Relaxed surfaces of Tb2TiN2S2 (Cmce)

Miller indices refer to the conventional cell with roughly a = 14.2 Å, b = 5.5 Å, c = 5.5 Å. A slab's termination, or an adsorbate's site, needn't be the most stable one. Unless it was free, the lattice is the bulk crystal's, which may come from another functional.

A (100) slab (8 N, 8 S, 8 Tb and 4 Ti atoms), relaxed in PBEsol:
28
Lattice="5.5489 0 0 0 5.5487 0 0 0 27.5009" pbc="T T F"
S 2.774 0 7.649
S 0 2.774 7.649
Tb 0 0 8.533
Tb 2.774 2.774 8.533
Ti 2.774 0 10.147
Ti 0 2.774 10.147
N 4.418 1.131 10.184
N 1.643 1.643 10.184
N 3.906 3.906 10.184
N 1.131 4.418 10.184
Tb 0 0 11.89
Tb 2.774 2.774 11.89
S 2.774 0 12.691
S 0 2.774 12.691
S 0 0 14.81
S 2.774 2.774 14.81
Tb 2.774 0 15.611
Tb 0 2.774 15.611
N 3.906 1.131 17.317
N 1.131 1.643 17.317
N 4.418 3.906 17.317
N 1.643 4.418 17.317
Ti 0 0 17.354
Ti 2.774 2.774 17.354
Tb 2.774 0 18.968
Tb 0 2.774 18.968
S 0 0 19.851
S 2.774 2.774 19.851

A (001) slab (8 N, 8 S, 8 Tb and 4 Ti atoms), relaxed in PBEsol:
28
Lattice="5.5487 0 0 -2.7744 7.1123 0 0 0 26.0166" pbc="T T F"
N 1.806 0 7.892
Ti 0.247 0 8.84
S -0.093 2.433 8.799
S 2.681 4.68 8.799
Tb 2.742 1.727 8.957
Tb -0.032 5.386 8.957
N 3.894 0 9.969
N 1.114 0 10.492
Ti 2.851 0 11.619
Tb -0.03 1.689 11.599
Tb 2.745 5.424 11.599
S 2.72 2.505 11.652
S -0.054 4.608 11.652
N 4.38 0 12.772
N 1.605 0 13.244
Ti 0.077 0 14.398
Tb 2.745 1.689 14.418
S -0.054 2.505 14.365
S 2.72 4.608 14.365
Tb -0.03 5.424 14.418
N 3.888 0 15.524
N 1.12 0 16.048
Tb -0.032 1.727 17.06
Tb 2.742 5.386 17.06
Ti 3.021 0 17.176
S 2.681 2.433 17.218
S -0.093 4.68 17.218
N 4.58 0 18.125

A (510) slab (20 N, 20 S, 20 Tb and 10 Ti atoms), relaxed in PBEsol:
70
Lattice="5.5489 0 0 0 15.5888 0 0 0 31.229" pbc="T T F"
S 2.647 1.908 7.707
Tb 5.522 2.126 8.485
S 5.474 14.955 8.963
N 4.586 3.892 9.423
Tb 2.71 15.411 9.609
Ti 3.021 3.042 9.836
S 2.735 12.63 10.227
N 1.11 2.103 10.435
N 3.884 1.548 10.564
Tb 5.525 13.073 11.123
Ti 0.046 0.644 11.188
Tb 0.007 3.843 11.433
S 5.505 10.215 11.529
N 1.618 15.177 11.624
S 2.745 4.206 11.968
Tb 2.726 10.578 12.149
N 4.398 14.864 12.087
Ti 2.789 13.802 12.461
Tb 2.788 1.414 12.627
S 2.768 7.857 12.733
N 3.894 12.297 13.127
N 1.132 12.873 13.147
S 0.002 1.859 13.399
Tb 5.542 8.31 13.694
Ti 5.545 11.401 13.784
S 0.02 5.421 13.851
Tb 0.013 14.676 14.087
N 1.629 10.322 14.165
Tb 2.794 5.628 14.463
N 4.4 10.063 14.749
S 2.783 14.976 14.687
Ti 2.784 8.937 14.994
S 2.793 2.858 15.205
Tb 2.793 12.101 15.198
N 3.924 7.4 15.515
N 1.149 8.049 15.714
Tb 0.019 3.347 16.031
S 0.019 12.59 16.024
Ti 0.009 6.511 16.235
S 0.009 0.473 16.542
N 1.626 5.385 16.48
Tb 0.02 9.82 16.766
Tb 2.788 0.773 17.141
N 4.404 5.127 17.064
Ti 2.771 4.047 17.445
S 2.795 10.027 17.378
Tb 2.768 7.139 17.535
S 2.776 13.59 17.83
N 3.907 2.575 18.082
N 1.119 3.151 18.102
S 5.542 7.591 18.496
Tb 0.013 14.035 18.602
Ti 0.015 1.647 18.768
N 1.624 0.585 19.142
Tb 5.501 4.871 19.08
S 5.52 11.242 19.261
N 4.393 0.271 19.605
S 2.731 5.233 19.7
Tb 2.782 11.606 19.796
Ti 2.821 14.805 20.041
Tb 2.751 2.376 20.106
N 1.11 13.901 20.665
N 3.885 13.345 20.794
S 5.51 2.818 21.002
Ti 0.247 12.406 21.393
Tb 5.485 0.037 21.62
N 1.811 11.557 21.806
S 2.7 0.493 22.266
Tb 2.748 13.322 22.743
S 5.422 13.541 23.522

A (111) slab (12 N, 12 S, 12 Tb and 6 Ti atoms), relaxed in PBEsol with the first 16 atoms held:
42
Lattice="7.6342 0 0 -2.0165 7.5837 0 0 0 26.7271" pbc="T T F"
Tb 3.047 0.81 11.472
Tb 2.039 4.602 11.472
N 4.022 3.436 11.918
N 3.181 6.598 11.918
Tb 6.172 1.641 12.364
Tb 5.163 5.433 12.364
S 1.268 2.367 13.143
S 0.26 6.159 13.143
N 4.189 1.114 13.495
Ti 3.601 2.987 13.809
Ti 2.593 6.779 13.809
N 3.013 4.861 14.124
S 5.934 3.608 14.475
S 4.926 7.399 14.475
Tb 2.039 0.542 15.255
Tb 1.031 4.334 15.255
Tb 4.557 1.207 7.954
N 5.591 3.205 8.237
N 4.45 7.564 8.229
Tb 5.941 5.724 8.656
Tb -0.259 1.953 9.049
S 2.394 2.6 9.209
S 1.28 6.538 9.218
N 4.304 5.215 9.924
Ti 4.63 3.334 9.981
Ti 3.568 6.983 9.997
N 5.101 1.353 10.26
S 0.384 0.053 10.866
S -0.639 3.933 10.863
N 3.182 2.511 15.722
N 2.001 6.988 15.736
Tb 5.274 1.426 16.211
Tb 4.217 5.169 16.239
S 0.273 2.141 16.874
S -0.721 5.859 16.891
N 2.145 4.638 17.248
Ti 2.716 2.745 17.502
Ti 1.632 6.53 17.476
N 2.788 0.735 17.953
S 4.846 3.289 18.176
S 3.795 7.133 18.267
Tb 0.756 0.216 18.482

A (111) slab (12 N, 12 S, 12 Tb and 6 Ti atoms), relaxed in PBEsol:
42
Lattice="7.6342 0 0 -2.0165 7.5837 0 0 0 26.7275" pbc="T T F"
N 4.792 7.389 7.933
Tb -1.394 5.959 8.628
Tb -0.242 1.739 8.68
S 1.3 6.435 8.836
S 2.373 2.651 8.938
Ti 3.519 7.029 9.29
N 4.341 5.198 9.614
N 5.346 1.433 9.69
Ti 4.526 3.247 9.702
S -0.68 3.895 10.336
S 0.524 0.124 10.622
Tb 3.159 0.771 11.018
Tb 2.025 4.664 10.97
N 3.111 6.862 11.411
N 4.073 3.176 11.459
Tb 5.059 5.455 11.949
Tb 6.15 1.588 11.97
S 1.282 2.42 12.717
S 0.267 6.118 12.691
N 4.087 1.085 13.298
Ti 3.601 2.987 13.364
N 3.115 4.889 13.429
Ti 2.593 6.779 13.364
S 5.92 3.554 14.01
S 4.919 7.44 14.036
Tb 2.144 0.52 14.778
Tb 1.053 4.386 14.758
N 3.129 2.799 15.268
N 2.075 6.696 15.316
Tb 4.044 5.204 15.71
Tb 5.177 1.31 15.757
S -0.956 5.85 16.106
S 0.248 2.079 16.391
Ti 2.676 2.727 17.026
N 1.856 4.541 17.038
N 2.862 0.777 17.114
Ti 1.667 6.529 17.438
S 4.83 3.324 17.79
S 3.886 7.123 17.892
Tb -0.189 4.235 18.047
Tb 0.962 0.016 18.1
N 0.394 6.169 18.794

A (113) slab (24 N, 24 S, 24 Tb and 12 Ti atoms), relaxed in PBEsol:
84
Lattice="7.6342 0 0 1.5848 16.4709 0 0 0 25.4185" pbc="T T F"
N 2.86 11.436 7.896
S 4.462 0.936 7.983
S 1.056 2.62 7.979
S 1.29 8.7 8.041
Tb 6.289 7.743 8.081
Ti 3.448 9.802 8.379
S 5.865 10.515 8.43
N 2.78 14.419 8.436
Tb 3.473 16.426 8.352
N 5.572 5.517 8.499
Ti 6.701 1.515 8.554
Tb 8.557 11.396 8.977
N 4.365 8.039 9.111
Tb 4.115 3.442 9.171
Tb 4.067 12.731 9.241
N 7.366 0.111 9.493
S 6.984 13.801 9.626
Tb 7.269 4.593 9.661
S 2.308 5.449 9.752
N 6.163 2.601 9.888
Ti 4.544 6.319 9.909
Ti 1.683 14.547 9.916
N 3.093 10.166 10.216
S 7.004 7.241 10.586
N 2.096 12.773 10.607
Tb 2.024 8.142 10.652
S 4.03 15.556 10.788
Tb 6.729 16.349 10.824
Tb 5.12 9.343 11.07
N 5.061 4.748 11.153
S 3.301 2.163 11.45
S 7.852 10.338 11.413
Tb 0.583 1.089 11.455
N 4.049 7.288 11.725
Ti 2.636 11.311 11.779
Ti 5.608 3.018 11.967
S 4.881 12.131 12.022
N 8.82 15.142 11.978
S 7.963 3.84 12.246
Tb 7.699 13.072 12.336
N 6.154 1.188 12.437
Tb 3.101 4.874 12.497
Tb 6.118 5.989 12.922
N 3.065 9.675 12.982
Tb 3.104 14.262 13.083
S 1.256 7.023 13.172
N 1.984 12.191 13.441
S 5.923 15.202 13.396
Ti 3.611 7.845 13.452
Ti 8.168 16.023 13.64
N 5.17 3.575 13.694
S 1.367 0.525 14.006
S 5.918 8.699 13.969
Tb 1.002 9.774 13.963
Tb 4.099 1.519 14.349
N 4.158 6.115 14.265
Tb 4.075 10.985 14.594
S 6.774 11.778 14.63
Tb 7.195 2.72 14.767
S 2.215 3.621 14.832
N 8.708 14.561 14.811
N 6.126 0.697 15.202
Ti 4.675 4.543 15.51
N 3.056 8.261 15.53
Ti 1.487 12.787 15.503
S 6.911 5.414 15.667
Tb 1.95 6.27 15.758
S 3.82 13.533 15.792
N 1.853 10.752 15.926
Tb 5.104 7.42 16.248
Tb 6.737 14.602 16.178
N 4.854 2.823 16.308
Tb 2.247 15.937 16.441
N 3.647 5.345 16.92
Ti 2.518 9.348 16.865
S 3.354 0.348 16.989
Ti 5.771 1.061 17.04
N 8.024 12.914 16.983
Tb 7.331 10.908 17.067
Tb 2.93 3.119 17.337
S 0.295 2.162 17.377
S 8.163 8.242 17.44
S 4.757 9.927 17.435
N 7.944 15.898 17.523
